Relaxed surfaces of ScN2Mg9 (R3m)

Miller indices refer to the conventional cell with roughly a = 3.2 Å, c = 76.8 Å. A slab's termination, or an adsorbate's site, needn't be the most stable one. Unless it was free, the lattice is the bulk crystal's, which may come from another functional.

A (0001) slab (9 Mg, 2 N and 1 Sc atoms), relaxed in PBEsol with the first 6 atoms held:
12
Lattice="3.1881 0 0 -1.594 2.761 0 0 0 37.6212" pbc="T T F"
Mg 0 1.841 12.079
Mg 0 0 14.797
Mg 0 1.841 17.379
Mg 0 0 19.938
Mg 0 1.841 22.487
Mg 0 0 25.037
Mg 0 0 7.444
N 0 1.841 8.427
Sc 1.594 0.92 9.751
N 0 0 10.999
Mg 0 1.841 27.59
Mg 0 0 30.186

A (0001) slab (9 Mg, 2 N and 1 Sc atoms), relaxed in PBEsol with the first 6 atoms held:
12
Lattice="3.1881 0 0 -1.594 2.761 0 0 0 37.6716" pbc="T T F"
Mg 0 0 12.591
Mg 0 1.841 15.14
Mg 0 0 17.69
Mg 0 1.841 20.247
Mg 0 0 22.824
Mg 0 1.841 25.593
Mg 0 0 7.441
Mg 0 1.841 10.038
N 1.594 0.92 26.681
Sc 0 0 27.921
N 0 1.841 29.251
Mg 1.594 0.92 30.227

A (1 0 -1 16) slab (45 Mg, 10 N and 5 Sc atoms), relaxed in PBEsol with the first 14 atoms held:
60
Lattice="3.1881 0 0 0 29.4371 0 0 0 25.5691" pbc="T T F"
Mg 1.594 23.198 10.947
Mg 0 15.455 12.231
Mg 1.594 9.445 12.515
N 1.594 16.818 12.507
Mg 0 3.643 12.679
Sc 0 18.382 12.667
Mg 1.594 12.598 12.819
N 1.594 19.958 12.819
Mg 1.594 27.275 12.843
Mg 0 6.771 12.997
Mg 0 21.305 13.103
Mg 1.594 0.975 13.157
Mg 0 24.579 13.338
Mg 1.594 16.837 14.622
Mg 0 12.774 7.488
Mg 1.594 6.744 7.722
N 1.594 14.032 7.742
Mg 0 0.925 7.884
Mg 1.594 9.93 8.001
Sc 0 15.613 7.956
N 1.594 17.102 8.075
Mg 1.594 24.535 8.056
Mg 0 4.087 8.167
Mg 0 18.444 8.274
Mg 1.594 27.714 8.334
Mg 0 21.852 8.495
Mg 1.594 14.054 9.862
Mg 0 8.098 10.084
N 0 15.418 10.11
Mg 1.594 2.292 10.245
Sc 1.594 17.011 10.277
N 0 18.569 10.416
Mg 0 25.911 10.424
Mg 0 11.213 10.465
Mg 1.594 5.416 10.618
Mg 1.594 19.921 10.691
Mg 0 29.06 10.778
Mg 0 10.791 14.883
N 0 18.207 14.905
Mg 1.594 4.983 15.068
Sc 1.594 19.746 15.057
Mg 0 13.944 15.209
N 0 21.362 15.216
Mg 0 28.631 15.217
Mg 1.594 8.109 15.408
Mg 1.594 22.708 15.474
Mg 0 2.306 15.589
Mg 1.594 25.933 15.731
Mg 0 18.308 17.081
N 1.594 19.686 17.248
Mg 1.594 12.162 17.301
Sc 0 21.155 17.369
Mg 0 6.338 17.509
Mg 1.594 15.362 17.525
N 1.594 22.758 17.589
Mg 1.594 0.511 17.679
Mg 0 9.489 17.773
Mg 0 23.997 17.864
Mg 1.594 3.68 17.952
Mg 0 27.28 18.087
